Relaxed structures: Sc2AsTe

Films of Sc2AsTe with (11-20) faces were cut to different thicknesses. Each has the bulk's composition, and bare surfaces. Indices refer to the conventional cell of the ordered crystal (P63/mmc). The in-plane lattice was held at the bulk's, and all atoms relaxed.

The (11-20) surface of Sc2AsTe (P63/mmc), 3.9 Å film, relaxed in r2SCAN:
16
Lattice="13.3491 0 0 0 6.8859 0 0 0 14.9604" pbc="T T F"
Te 3.337 0 5.947
Te 10.012 0 5.947
As 0 3.443 6.387
As 6.675 3.443 6.387
Sc 1.614 1.721 7.48
Sc 5.061 1.721 7.48
Sc 8.288 1.721 7.48
Sc 11.735 1.721 7.48
Sc 1.614 5.164 7.48
Sc 5.061 5.164 7.48
Sc 8.288 5.164 7.48
Sc 11.735 5.164 7.48
As 0 0 8.573
As 6.675 0 8.573
Te 3.337 3.443 9.014
Te 10.012 3.443 9.014

The (11-20) surface of Sc2AsTe (P63/mmc), 3.9 Å film, relaxed in PBEsol:
16
Lattice="13.213 0 0 0 6.791 0 0 0 14.9604" pbc="T T F"
Te 3.303 0 5.939
Te 9.91 0 5.939
As 0 3.395 6.38
As 6.606 3.395 6.38
Sc 1.607 1.698 7.48
Sc 4.999 1.698 7.48
Sc 8.214 1.698 7.48
Sc 11.606 1.698 7.48
Sc 1.607 5.093 7.48
Sc 4.999 5.093 7.48
Sc 8.214 5.093 7.48
Sc 11.606 5.093 7.48
As 0 0 8.58
As 6.606 0 8.58
Te 3.303 3.395 9.021
Te 9.91 3.395 9.021

The (11-20) surface of Sc2AsTe (P63/mmc), 5.9 Å film, relaxed in r2SCAN:
24
Lattice="13.3491 0 0 0 6.8859 0 0 0 16.9207" pbc="T T F"
Te 10.012 0.856 6.207
Te 3.337 6.03 6.207
As 0 3.443 6.436
As 6.675 3.443 6.436
Sc 1.446 1.286 6.72
Sc 5.228 1.286 6.72
Sc 8.121 5.6 6.72
Sc 11.903 5.6 6.72
As 0 0 8.46
As 6.675 0 8.46
Sc 8.127 2.213 8.46
Sc 11.897 2.213 8.46
Te 3.337 2.494 8.46
Te 10.012 4.392 8.46
Sc 1.452 4.673 8.46
Sc 5.222 4.673 8.46
Sc 1.446 1.286 10.201
Sc 5.228 1.286 10.201
Sc 8.121 5.6 10.201
Sc 11.903 5.6 10.201
As 0 3.443 10.484
As 6.675 3.443 10.484
Te 10.012 0.856 10.714
Te 3.337 6.03 10.714

The (11-20) surface of Sc2AsTe (P63/mmc), 5.9 Å film, relaxed in PBEsol:
24
Lattice="13.213 0 0 0 6.791 0 0 0 16.9207" pbc="T T F"
Te 9.91 0.899 6.278
Te 3.303 5.892 6.278
As 0 3.395 6.439
As 6.606 3.395 6.439
Sc 1.436 1.255 6.722
Sc 5.17 1.255 6.722
Sc 8.043 5.536 6.722
Sc 11.777 5.536 6.722
As 0 0 8.46
As 6.606 0 8.46
Sc 8.059 2.186 8.46
Sc 11.761 2.186 8.46
Te 3.303 2.427 8.46
Te 9.91 4.364 8.46
Sc 1.452 4.605 8.46
Sc 5.154 4.605 8.46
Sc 1.436 1.255 10.199
Sc 5.17 1.255 10.199
Sc 8.043 5.536 10.199
Sc 11.777 5.536 10.199
As 0 3.395 10.482
As 6.606 3.395 10.482
Te 9.91 0.899 10.643
Te 3.303 5.892 10.643

The (11-20) surface of Sc2AsTe (P63/mmc), 7.8 Å film, relaxed in r2SCAN:
32
Lattice="13.3491 0 0 0 6.8859 0 0 0 18.8811" pbc="T T F"
Te 10.012 0.815 6.174
Te 3.337 6.071 6.174
As 0 3.443 6.361
As 6.675 3.443 6.361
Sc 1.444 1.294 6.814
Sc 5.231 1.294 6.814
Sc 8.118 5.592 6.814
Sc 11.906 5.592 6.814
Sc 8.125 2.212 8.308
Sc 11.899 2.212 8.308
Sc 1.45 4.674 8.308
Sc 5.224 4.674 8.308
As 0 0 8.561
As 6.675 0 8.561
Te 3.337 2.445 8.559
Te 10.012 4.441 8.559
Te 10.012 0.998 10.322
As 0 3.443 10.32
As 6.675 3.443 10.32
Te 3.337 5.888 10.322
Sc 1.45 1.231 10.573
Sc 5.224 1.231 10.573
Sc 8.125 5.655 10.573
Sc 11.899 5.655 10.573
Sc 8.118 2.149 12.067
Sc 11.906 2.149 12.067
Sc 1.444 4.736 12.067
Sc 5.231 4.736 12.067
As 0 0 12.52
As 6.675 0 12.52
Te 3.337 2.628 12.707
Te 10.012 4.258 12.707

The (11-20) surface of Sc2AsTe (P63/mmc), 7.8 Å film, relaxed in PBEsol:
32
Lattice="13.213 0 0 0 6.791 0 0 0 18.8811" pbc="T T F"
Te 9.91 0.85 6.253
Te 3.303 5.941 6.253
As 0 3.395 6.373
As 6.606 3.395 6.373
Sc 1.429 1.259 6.844
Sc 5.177 1.259 6.844
Sc 8.036 5.532 6.844
Sc 11.784 5.532 6.844
Sc 8.051 2.188 8.316
Sc 11.769 2.188 8.316
Sc 1.444 4.603 8.316
Sc 5.162 4.603 8.316
As 0 0 8.592
As 6.606 0 8.592
Te 3.303 2.391 8.586
Te 9.91 4.4 8.586
Te 9.91 1.005 10.295
As 0 3.395 10.289
As 6.606 3.395 10.289
Te 3.303 5.786 10.295
Sc 1.444 1.207 10.565
Sc 5.162 1.207 10.565
Sc 8.051 5.583 10.565
Sc 11.769 5.583 10.565
Sc 8.036 2.136 12.037
Sc 11.784 2.136 12.037
Sc 1.429 4.655 12.037
Sc 5.177 4.655 12.037
As 0 0 12.508
As 6.606 0 12.508
Te 3.303 2.545 12.628
Te 9.91 4.246 12.628

The (11-20) surface of Sc2AsTe (P63/mmc), 9.8 Å film, relaxed in r2SCAN:
40
Lattice="13.3491 0 0 0 6.8859 0 0 0 20.8414" pbc="T T F"
Te 10.012 0.842 6.168
Te 3.337 6.044 6.168
As 0 3.443 6.407
As 6.675 3.443 6.407
Sc 1.444 1.274 6.765
Sc 5.23 1.274 6.765
Sc 8.119 5.612 6.765
Sc 11.905 5.612 6.765
Sc 8.113 2.24 8.39
Sc 11.911 2.24 8.39
Sc 1.438 4.646 8.39
Sc 5.236 4.646 8.39
As 0 0 8.495
As 6.675 0 8.495
Te 3.337 2.424 8.495
Te 10.012 4.462 8.495
Te 10.012 1.088 10.421
Sc 1.429 1.188 10.421
Sc 5.245 1.188 10.421
As 0 3.443 10.421
As 6.675 3.443 10.421
Sc 8.104 5.698 10.421
Sc 11.92 5.698 10.421
Te 3.337 5.797 10.421
As 0 0 12.347
As 6.675 0 12.347
Te 3.337 2.424 12.347
Te 10.012 4.462 12.347
Sc 8.113 2.24 12.452
Sc 11.911 2.24 12.452
Sc 1.438 4.646 12.452
Sc 5.236 4.646 12.452
Sc 1.444 1.274 14.077
Sc 5.23 1.274 14.077
Sc 8.119 5.612 14.077
Sc 11.905 5.612 14.077
As 0 3.443 14.435
As 6.675 3.443 14.435
Te 10.012 0.842 14.673
Te 3.337 6.044 14.673

The (11-20) surface of Sc2AsTe (P63/mmc), 9.8 Å film, relaxed in PBEsol:
40
Lattice="13.213 0 0 0 6.791 0 0 0 20.8414" pbc="T T F"
Te 9.91 0.886 6.274
Te 3.303 5.905 6.274
As 0 3.395 6.431
As 6.606 3.395 6.431
Sc 1.433 1.243 6.798
Sc 5.173 1.243 6.798
Sc 8.04 5.548 6.798
Sc 11.78 5.548 6.798
Sc 8.038 2.214 8.414
Sc 11.782 2.214 8.414
Sc 1.431 4.577 8.414
Sc 5.175 4.577 8.414
As 0 0 8.524
As 6.606 0 8.524
Te 3.303 2.375 8.528
Te 9.91 4.416 8.528
Te 9.91 1.085 10.421
Sc 1.424 1.172 10.421
Sc 5.182 1.172 10.421
As 0 3.395 10.421
As 6.606 3.395 10.421
Sc 8.031 5.619 10.421
Sc 11.789 5.619 10.421
Te 3.303 5.706 10.421
As 0 0 12.317
As 6.606 0 12.317
Te 3.303 2.375 12.313
Te 9.91 4.416 12.313
Sc 8.038 2.214 12.427
Sc 11.782 2.214 12.427
Sc 1.431 4.577 12.427
Sc 5.175 4.577 12.427
Sc 1.433 1.243 14.043
Sc 5.173 1.243 14.043
Sc 8.04 5.548 14.043
Sc 11.78 5.548 14.043
As 0 3.395 14.411
As 6.606 3.395 14.411
Te 9.91 0.886 14.567
Te 3.303 5.905 14.567
